Relaxed structures from a DFT study of the ligand transfer O* + NbF5 → O-NbF4* + F*, which hands F to a top Ti atom (originally bonded to 5 O) on bare anatase TiO2(101)

They can include metastable forms and reference structures, such as a clean host or a free molecule. Learned potentials proposed many of the starting structures, and made any amorphous part.

A slab (F5NbO128Ti64), relaxed in r2SCAN+rVV10 with the first 48 atoms held:
198
Lattice="12.7285 0 0 -3.7716 12.1569 0 0 0 30" pbc="T T F"
O 11.499 0.903 6
O 6.255 2.423 6
O 1.01 3.942 6
O 8.494 5.462 6
O 3.249 6.982 6
O -1.995 8.501 6
O 5.488 10.021 6
O 0.244 11.54 6
O 8.688 0.63 6.66
O 3.443 2.15 6.66
O 10.927 3.67 6.66
O 5.682 5.189 6.66
O 0.438 6.709 6.66
O 7.922 8.229 6.66
O 2.677 9.748 6.66
O -2.568 11.268 6.66
Ti 2.732 0.33 6.878
Ti 10.216 1.849 6.878
Ti 4.971 3.369 6.878
Ti -0.273 4.889 6.878
Ti 7.211 6.408 6.878
Ti 1.966 7.928 6.878
Ti 9.45 9.448 6.878
Ti 4.205 10.967 6.878
Ti 12.449 0.203 7.408
O 1.151 1.494 7.402
Ti 7.205 1.722 7.408
O 8.635 3.014 7.402
Ti 1.96 3.242 7.408
O 3.39 4.533 7.402
Ti 9.444 4.762 7.408
O -1.854 6.053 7.402
Ti 4.199 6.281 7.408
O 5.63 7.573 7.402
Ti -1.045 7.801 7.408
O 0.385 9.092 7.402
Ti 6.439 9.32 7.408
O 7.869 10.612 7.402
Ti 1.194 10.84 7.408
O 2.624 12.132 7.402
O 10.98 1.286 8.378
O 5.735 2.806 8.378
O 0.491 4.326 8.378
O 7.974 5.845 8.378
O 2.73 7.365 8.378
O -2.515 8.884 8.378
O 4.969 10.404 8.378
O -0.276 11.924 8.378
O 7.548 1.471 9.449
O 9.786 4.511 9.449
O -0.703 7.549 9.45
O 2.305 2.986 9.457
O 4.539 6.025 9.453
O 6.784 9.073 9.453
O 1.54 10.585 9.455
O -3.703 12.107 9.457
Ti 11.394 0.985 10.321
Ti 6.136 2.508 10.321
Ti 0.901 4.019 10.321
Ti 8.376 5.549 10.319
Ti 3.129 7.058 10.322
Ti -2.111 8.589 10.321
Ti 5.379 10.113 10.322
Ti 0.129 11.626 10.291
O 4.697 1.222 10.382
O -0.547 2.746 10.381
O 6.931 4.268 10.379
O 1.692 5.781 10.383
O 9.171 7.309 10.379
O 3.932 8.823 10.377
O -1.31 10.346 10.382
O 6.174 11.864 10.382
O 2.376 0.592 10.935
O 9.857 2.114 10.931
O 4.612 3.63 10.94
O -0.633 5.153 10.931
O 6.848 6.675 10.931
O 1.607 8.19 10.93
O 9.093 9.714 10.94
O 3.849 11.232 10.93
Ti 8.431 0.828 10.991
Ti 3.185 2.336 11.014
Ti 10.667 3.863 10.99
Ti 5.423 5.38 10.994
Ti 0.174 6.897 10.991
Ti 7.663 8.42 10.994
Ti 2.446 9.919 11.005
Ti -2.822 11.459 11.012
O 12.242 0.361 11.849
O 6.991 1.88 11.841
O 1.749 3.394 11.849
O 9.228 4.922 11.84
O -1.258 7.96 11.841
O 0.983 10.997 11.837
O 3.986 6.448 11.851
O 6.217 9.476 11.85
O 8.753 0.568 12.957
O 3.518 2.083 12.982
O 10.996 3.619 12.953
O 5.753 5.138 12.956
O 0.517 6.665 12.958
O 7.991 8.176 12.956
O 2.765 9.684 12.979
O -2.482 11.217 12.981
Ti 1.286 10.773 13.708
Ti 12.586 0.113 13.815
Ti 7.315 1.632 13.809
Ti 2.087 3.138 13.815
Ti 9.564 4.674 13.806
Ti 4.306 6.179 13.813
Ti -0.925 7.723 13.81
Ti 6.569 9.25 13.812
O 5.882 0.344 13.868
O 0.652 1.862 13.877
O 8.13 3.383 13.859
O 2.885 4.903 13.869
O 10.373 6.426 13.86
O 5.125 7.944 13.902
O -0.121 9.475 13.866
O 7.367 10.985 13.869
O 11.054 1.237 14.403
O 5.81 2.749 14.423
O 0.559 4.27 14.403
O 8.05 5.789 14.421
O -2.439 8.83 14.422
Ti -0.879 2.99 14.484
Ti 6.615 4.501 14.478
Ti 1.35 6.019 14.488
O 2.812 7.301 14.469
Ti 8.856 7.542 14.478
O 5.054 10.344 14.469
Ti -1.638 10.585 14.547
O -0.194 11.864 14.475
Ti 5.845 12.121 14.488
Ti 4.372 1.465 14.55
Ti 3.653 9.029 14.551
O 8.188 0.994 15.344
O 10.435 4.033 15.342
O 5.19 5.537 15.343
O -0.056 7.081 15.345
O 7.444 8.596 15.343
O 2.157 10.129 15.304
O 2.945 2.511 15.363
O -3.059 11.638 15.363
O -0.492 2.705 16.426
O 6.992 4.22 16.422
O 1.698 5.699 16.424
O 9.235 7.266 16.422
O 6.255 11.883 16.423
O 4.792 1.244 16.49
O -1.302 10.247 16.487
O 3.909 8.84 16.575
Ti 2.415 9.944 17.101
Ti 8.508 0.761 17.394
O 1.85 0.98 17.381
Ti 3.283 2.245 17.409
O 9.321 2.516 17.38
Ti 10.757 3.796 17.39
O 4.079 4 17.392
Ti 5.471 5.27 17.364
O -1.175 5.546 17.38
Ti 0.261 6.844 17.395
O 6.277 7.096 17.387
Ti 7.782 8.407 17.364
O 1.078 8.579 17.391
O 8.582 10.113 17.391
Ti -2.706 11.394 17.407
O 3.319 11.625 17.383
Ti 0.263 2.149 17.936
Ti 7.746 3.677 17.938
Ti 2.474 5.166 17.924
Ti 9.979 6.706 17.937
O 0.961 11.012 17.874
Ti 6.993 11.299 17.924
O 3.984 6.382 18.046
O 6.28 9.498 18.047
Ti -0.506 9.741 18.048
Ti 5.514 0.633 18.054
Ti 4.894 8.114 18.122
O 12.297 0.334 18.167
O 7.053 1.855 18.181
O 1.79 3.35 18.167
O 9.273 4.889 18.163
O -1.216 7.908 18.179
O 9.454 0.051 18.8
O 11.702 3.099 18.799
O 6.438 4.626 18.781
O 1.218 6.147 18.801
O 8.684 7.675 18.781
O -1.8 10.732 18.848
O 4.182 1.576 18.851
O 3.213 9.367 18.996
F 5.115 7.95 19.888
F 2.12 11.826 20.049
F 0.524 9.68 20.065
Nb 2.423 9.93 20.489
F 2.195 8.461 21.589
F 3.713 10.586 21.639

A slab (F5NbO128Ti64), relaxed in r2SCAN+rVV10 with the first 48 atoms held:
198
Lattice="12.7285 0 0 -3.7716 12.1569 0 0 0 30" pbc="T T F"
O 11.499 0.903 6
O 6.255 2.423 6
O 1.01 3.942 6
O 8.494 5.462 6
O 3.249 6.982 6
O -1.995 8.501 6
O 5.488 10.021 6
O 0.244 11.54 6
O 8.688 0.63 6.66
O 3.443 2.15 6.66
O 10.927 3.67 6.66
O 5.682 5.189 6.66
O 0.438 6.709 6.66
O 7.922 8.229 6.66
O 2.677 9.748 6.66
O -2.568 11.268 6.66
Ti 2.732 0.33 6.878
Ti 10.216 1.849 6.878
Ti 4.971 3.369 6.878
Ti -0.273 4.889 6.878
Ti 7.211 6.408 6.878
Ti 1.966 7.928 6.878
Ti 9.45 9.448 6.878
Ti 4.205 10.967 6.878
Ti 12.449 0.203 7.408
O 1.151 1.494 7.402
Ti 7.205 1.722 7.408
O 8.635 3.014 7.402
Ti 1.96 3.242 7.408
O 3.39 4.533 7.402
Ti 9.444 4.762 7.408
O -1.854 6.053 7.402
Ti 4.199 6.281 7.408
O 5.63 7.573 7.402
Ti -1.045 7.801 7.408
O 0.385 9.092 7.402
Ti 6.439 9.32 7.408
O 7.869 10.612 7.402
Ti 1.194 10.84 7.408
O 2.624 12.132 7.402
O 10.98 1.286 8.378
O 5.735 2.806 8.378
O 0.491 4.326 8.378
O 7.974 5.845 8.378
O 2.73 7.365 8.378
O -2.515 8.884 8.378
O 4.969 10.404 8.378
O -0.276 11.924 8.378
O 2.302 2.985 9.446
O 9.788 4.511 9.447
O -0.703 7.549 9.446
O 7.547 1.467 9.45
O 4.539 6.03 9.452
O 6.784 9.072 9.452
O 1.545 10.589 9.465
O -3.704 12.104 9.459
Ti 11.396 0.978 10.32
Ti 6.138 2.504 10.321
Ti 0.893 4.022 10.32
Ti 8.377 5.547 10.319
Ti 3.137 7.072 10.32
Ti -2.116 8.594 10.311
Ti 5.375 10.112 10.322
Ti 0.142 11.612 10.311
O 4.699 1.218 10.383
O -0.548 2.744 10.379
O 6.932 4.267 10.377
O 1.693 5.785 10.375
O 9.177 7.306 10.382
O 3.933 8.827 10.384
O -1.309 10.342 10.383
O 6.173 11.863 10.383
O 2.374 0.59 10.934
O 9.856 2.113 10.926
O 4.609 3.631 10.928
O -0.631 5.152 10.934
O 6.851 6.674 10.927
O 1.61 8.195 10.926
O 9.095 9.712 10.934
O 3.85 11.23 10.947
Ti 8.432 0.829 10.993
Ti 3.182 2.334 10.986
Ti 10.665 3.856 10.986
Ti 5.423 5.376 10.989
Ti 0.189 6.894 10.975
Ti 7.663 8.418 10.99
Ti 2.435 9.93 11.033
Ti -2.817 11.46 11.021
O 6.993 1.88 11.842
O 1.75 3.395 11.838
O 9.226 4.912 11.838
O -1.251 7.966 11.84
O 6.221 9.474 11.848
O 12.242 0.359 11.85
O 3.987 6.455 11.851
O 0.977 10.983 11.857
O 5.752 5.137 12.943
O 0.538 6.673 12.94
O 8.765 0.581 12.961
O 3.515 2.086 12.954
O 10.994 3.608 12.953
O 7.997 8.179 12.953
O 2.759 9.674 13.004
O -2.486 11.203 12.988
Ti 12.595 0.1 13.816
Ti 7.321 1.62 13.814
Ti 2.079 3.136 13.806
Ti 9.566 4.668 13.803
Ti 4.319 6.207 13.808
O 10.367 6.425 13.837
Ti -0.945 7.731 13.763
Ti 6.566 9.247 13.806
Ti 1.329 10.736 13.78
O 5.886 0.339 13.853
O 0.655 1.855 13.871
O 8.142 3.37 13.868
O 2.891 4.906 13.857
O 5.131 7.947 13.912
O -0.102 9.451 13.914
O 7.372 10.985 13.872
O 11.058 1.235 14.419
O 5.809 2.744 14.406
O 0.562 4.262 14.373
O 8.048 5.785 14.396
Ti 1.375 6.003 14.445
O -2.428 8.822 14.439
O 5.059 10.351 14.441
O -0.197 11.861 14.442
Ti 4.365 1.457 14.482
Ti -0.879 2.982 14.482
Ti 6.615 4.491 14.455
O 2.82 7.301 14.507
Ti 8.851 7.535 14.473
Ti 5.851 12.117 14.49
Ti 3.65 9.056 14.617
Ti -1.619 10.585 14.572
O 2.951 2.504 15.345
O 10.45 4.041 15.346
O 5.206 5.535 15.327
O -0.091 7.005 15.31
O 7.451 8.599 15.34
O 8.172 0.961 15.357
O 2.204 10.163 15.367
O -3.054 11.643 15.37
O 4.774 1.204 16.43
O -0.467 2.716 16.43
O 7.009 4.214 16.396
O 1.664 5.642 16.416
O 9.21 7.221 16.411
O 6.256 11.863 16.425
O -1.265 10.319 16.498
O 3.985 8.894 16.56
O 0.969 8.631 17.138
Ti 0.194 6.916 17.232
Ti 5.509 5.303 17.337
Ti 2.449 9.857 17.276
Ti 8.537 0.738 17.405
O 1.868 1 17.405
Ti 3.292 2.255 17.401
O 9.337 2.493 17.375
Ti 10.769 3.785 17.393
O 4.049 4.029 17.35
O -1.142 5.527 17.428
O 6.288 7.09 17.391
Ti 7.772 8.395 17.357
O 8.606 10.105 17.394
Ti -2.691 11.389 17.404
O 3.347 11.568 17.491
Ti 5.532 0.619 17.931
Ti 0.274 2.15 17.942
Ti 7.749 3.657 17.91
Ti 2.508 5.164 17.881
Ti 9.959 6.684 17.929
Ti 7.019 11.286 17.922
O 4.016 6.375 17.99
O 6.292 9.495 18.038
O 12.311 0.339 18.149
O 7.057 1.836 18.138
O 9.275 4.866 18.146
O -1.246 7.91 18.062
Ti -0.488 9.75 18.097
O 1.018 10.99 18.079
O 1.8 3.387 18.197
Ti 4.861 8.14 18.158
O 9.503 0.061 18.806
O 4.25 1.58 18.804
O 11.704 3.081 18.806
O 6.441 4.605 18.753
O 1.359 6.458 18.758
O 8.693 7.666 18.776
O 2.976 8.801 18.857
O -1.8 10.724 18.864
F 0.487 9.035 19.761
F 5.197 8.008 19.9
Nb 2.019 7.781 20.261
F 3.16 6.368 20.651
F 0.639 7.096 21.312
F 2.641 8.898 21.593

A slab (F5NbO128Ti64), relaxed in r2SCAN+rVV10 with the first 48 atoms held:
198
Lattice="12.7285 0 0 -3.7716 12.1569 0 0 0 30" pbc="T T F"
O 11.499 0.903 6
O 6.255 2.423 6
O 1.01 3.942 6
O 8.494 5.462 6
O 3.249 6.982 6
O -1.995 8.501 6
O 5.488 10.021 6
O 0.244 11.54 6
O 8.688 0.63 6.66
O 3.443 2.15 6.66
O 10.927 3.67 6.66
O 5.682 5.189 6.66
O 0.438 6.709 6.66
O 7.922 8.229 6.66
O 2.677 9.748 6.66
O -2.568 11.268 6.66
Ti 2.732 0.33 6.878
Ti 10.216 1.849 6.878
Ti 4.971 3.369 6.878
Ti -0.273 4.889 6.878
Ti 7.211 6.408 6.878
Ti 1.966 7.928 6.878
Ti 9.45 9.448 6.878
Ti 4.205 10.967 6.878
Ti 12.449 0.203 7.408
O 1.151 1.494 7.402
Ti 7.205 1.722 7.408
O 8.635 3.014 7.402
Ti 1.96 3.242 7.408
O 3.39 4.533 7.402
Ti 9.444 4.762 7.408
O -1.854 6.053 7.402
Ti 4.199 6.281 7.408
O 5.63 7.573 7.402
Ti -1.045 7.801 7.408
O 0.385 9.092 7.402
Ti 6.439 9.32 7.408
O 7.869 10.612 7.402
Ti 1.194 10.84 7.408
O 2.624 12.132 7.402
O 10.98 1.286 8.378
O 5.735 2.806 8.378
O 0.491 4.326 8.378
O 7.974 5.845 8.378
O 2.73 7.365 8.378
O -2.515 8.884 8.378
O 4.969 10.404 8.378
O -0.276 11.924 8.378
O 7.547 1.467 9.45
O 2.302 2.985 9.446
O 9.788 4.511 9.447
O -0.703 7.549 9.446
O 4.539 6.03 9.452
O 6.784 9.072 9.451
O 1.545 10.589 9.465
O -3.704 12.104 9.459
Ti 11.396 0.978 10.32
Ti 6.137 2.504 10.321
Ti 0.893 4.022 10.32
Ti 8.377 5.547 10.319
Ti 3.137 7.072 10.32
Ti -2.116 8.594 10.311
Ti 5.375 10.112 10.322
Ti 0.141 11.613 10.311
O 4.699 1.218 10.383
O -0.548 2.744 10.379
O 6.931 4.267 10.377
O 1.693 5.785 10.375
O 9.177 7.306 10.382
O 3.933 8.827 10.383
O -1.309 10.342 10.383
O 6.173 11.864 10.383
O 2.374 0.59 10.934
O 9.856 2.113 10.926
O 4.609 3.63 10.928
O -0.631 5.152 10.934
O 6.851 6.674 10.927
O 1.61 8.195 10.926
O 9.094 9.712 10.934
O 3.85 11.23 10.947
Ti 8.431 0.829 10.993
Ti 3.181 2.334 10.986
Ti 10.665 3.857 10.986
Ti 5.423 5.376 10.989
Ti 0.188 6.894 10.975
Ti 7.662 8.419 10.99
Ti 2.435 9.93 11.033
Ti -2.818 11.46 11.02
O 6.993 1.881 11.842
O 1.75 3.395 11.838
O 9.226 4.912 11.838
O -1.251 7.966 11.84
O 6.221 9.474 11.848
O 12.242 0.359 11.85
O 3.987 6.455 11.851
O 0.977 10.982 11.857
O 5.752 5.138 12.943
O 0.538 6.673 12.939
O 8.765 0.581 12.961
O 3.515 2.086 12.954
O 10.994 3.608 12.952
O 7.997 8.179 12.952
O 2.759 9.674 13.004
O -2.486 11.203 12.988
Ti 12.595 0.1 13.816
Ti 7.321 1.619 13.814
Ti 2.079 3.136 13.807
Ti 9.566 4.668 13.803
Ti 4.319 6.207 13.808
O 10.367 6.425 13.837
Ti -0.945 7.731 13.763
Ti 6.566 9.247 13.806
Ti 1.329 10.736 13.78
O 5.886 0.339 13.853
O 0.655 1.855 13.87
O 8.142 3.37 13.868
O 2.891 4.906 13.857
O 5.131 7.947 13.912
O -0.101 9.451 13.913
O 7.372 10.985 13.872
O 11.058 1.235 14.419
O 5.809 2.744 14.406
O 0.562 4.262 14.373
O 8.048 5.785 14.396
Ti 1.375 6.003 14.445
O -2.428 8.822 14.439
O 5.059 10.351 14.441
O -0.197 11.861 14.442
Ti 4.365 1.457 14.482
Ti -0.879 2.982 14.481
Ti 6.615 4.491 14.455
O 2.82 7.301 14.507
Ti 8.851 7.535 14.473
Ti 5.851 12.117 14.49
Ti 3.65 9.056 14.616
Ti -1.619 10.585 14.572
O 2.951 2.504 15.345
O 10.45 4.041 15.346
O 5.207 5.535 15.327
O -0.091 7.005 15.31
O 7.451 8.599 15.34
O 8.172 0.961 15.356
O 2.204 10.163 15.367
O -3.054 11.643 15.37
O 4.774 1.204 16.43
O -0.467 2.716 16.43
O 7.009 4.213 16.396
O 1.664 5.641 16.416
O 9.21 7.221 16.411
O 6.256 11.863 16.425
O -1.265 10.319 16.498
O 3.985 8.894 16.56
O 0.97 8.631 17.138
Ti 0.194 6.915 17.232
Ti 5.51 5.302 17.337
Ti 2.449 9.857 17.275
Ti 8.538 0.737 17.405
O 1.869 0.999 17.405
Ti 3.293 2.255 17.401
O 9.338 2.493 17.375
Ti 10.769 3.785 17.393
O 4.05 4.029 17.35
O -1.142 5.527 17.428
O 6.288 7.09 17.39
Ti 7.772 8.394 17.357
O 8.606 10.105 17.394
Ti -2.691 11.389 17.404
O 3.348 11.568 17.491
Ti 5.532 0.619 17.931
Ti 0.275 2.15 17.942
Ti 7.749 3.656 17.91
Ti 2.508 5.164 17.88
Ti 9.96 6.683 17.929
Ti 7.019 11.286 17.921
O 4.017 6.375 17.99
O 6.292 9.495 18.038
O 12.311 0.339 18.148
O 7.057 1.836 18.138
O 9.275 4.866 18.146
O -1.245 7.909 18.062
Ti -0.487 9.749 18.097
O 1.019 10.99 18.078
O 1.8 3.387 18.196
Ti 4.862 8.14 18.157
O 9.504 0.06 18.806
O 4.25 1.579 18.803
O 11.704 3.08 18.805
O 6.442 4.605 18.753
O 1.359 6.458 18.758
O 8.694 7.666 18.776
O 2.976 8.8 18.857
O -1.8 10.724 18.864
F 0.488 9.036 19.761
F 5.197 8.008 19.9
Nb 2.02 7.781 20.26
F 3.161 6.367 20.65
F 0.64 7.096 21.311
F 2.642 8.897 21.593
